Relaxed point defects in NaBeN (P63/mmc)

Each is one defect in a periodic cell, named by the atoms that it adds and removes. Nearby atoms may have rearranged, and its site needn't be the most stable one. Unless it was free, the lattice is the bulk crystal's, which may come from another functional.

One N vacancy (Be32N31Na32, net moment 0.7 μB), relaxed in r2SCAN:
95
Lattice="0 -10.178 0 -5.8763 -5.089 7.9463 0 10.178 -15.8926" pbc="T T T"
N 0 3.398 -13.964
Be 0 1.696 -13.933
Be 0 6.789 -13.913
N 0 8.483 -13.916
Na 0 -0.021 -11.98
Na -1.489 2.558 -11.975
Na 0 5.098 -11.967
Na -1.472 7.639 -11.933
N -2.937 -3.391 -9.933
N 0 -3.388 -9.933
Be -2.95 -1.702 -9.933
Be 0 -1.699 -9.933
N -1.466 -0.855 -9.933
N -4.405 -0.847 -9.933
Be -1.599 0.774 -9.933
N -2.943 1.702 -9.933
Be -2.945 3.397 -9.933
Be 0 3.548 -9.933
N -4.405 4.237 -9.933
N -1.476 4.247 -9.933
Be -1.47 5.955 -9.933
Na -4.415 -2.55 -7.951
Na -2.937 -5.085 -7.946
Na 0 -5.08 -7.899
Na -1.472 -2.539 -7.933
Na -2.94 -0.001 -7.901
Na 0 -0.021 -7.886
Na -4.409 2.541 -7.942
Na -1.489 2.558 -7.891
Be -4.405 -5.935 -5.986
N -4.403 -4.242 -6.023
N -1.468 -4.239 -5.958
Be -2.939 -3.393 -5.982
Be 0 -3.389 -5.953
N -2.939 -1.696 -5.964
N 0 -1.695 -5.95
Be -4.411 -0.848 -5.978
N -4.408 0.85 -5.961
N -2.937 3.393 -5.956
Be -1.466 -5.937 -5.941
Be -1.471 -0.846 -5.934
N -1.473 0.847 -5.897
Be -2.938 1.696 -5.938
Be 0 1.696 -5.933
N 0 3.398 -5.902
Na -2.936 -5.09 -4.018
Na 0 -5.093 -3.973
Na -4.387 -2.531 -4.029
Na -1.467 -2.548 -3.978
Na -2.939 0.004 -3.974
Na 0 0.004 -3.963
Na -1.462 2.54 -3.968
Na -4.405 2.55 -3.987
N -2.94 -8.48 -1.987
N 0 -8.483 -1.987
Be -2.926 -6.791 -1.987
Be 0 -6.789 -1.987
N -4.41 -5.944 -1.987
N -1.471 -5.936 -1.987
Be -4.277 -4.315 -1.987
Be -1.459 -4.25 -1.987
N -2.933 -3.387 -1.987
N 0 -3.396 -1.987
Be -2.931 -1.692 -1.987
Be 0 -1.698 -1.987
N -1.472 -0.852 -1.987
N -4.4 -0.842 -1.987
Be -1.468 0.847 -1.987
Be -4.407 0.866 -1.987
Na -2.939 -10.174 0
Na -4.405 -7.628 0.013
Na -1.462 -7.639 -0.005
Na -2.936 -5.09 0.045
Na 0 -5.093 0
Na -1.467 -2.548 0.005
Na 0 0.004 -0.01
Na -4.387 -2.531 0.055
N -1.473 -9.331 1.924
Be -4.411 -11.026 2.005
Be -1.471 -11.024 1.961
N -4.408 -9.328 1.988
Be -2.938 -8.482 1.964
N -2.937 -6.785 1.983
Be -4.405 -5.935 2.013
Be -1.466 -5.937 1.968
N -4.403 -4.242 2.049
N -1.468 -4.239 1.985
Be -2.939 -3.393 2.009
N -2.939 -1.696 1.991
Na -2.94 -10.179 3.928
Na -4.409 -7.637 3.968
Na -2.937 -5.085 3.973
Na -4.415 -2.55 3.978
Be -4.417 -9.339 5.96
Be -4.408 -4.242 5.96
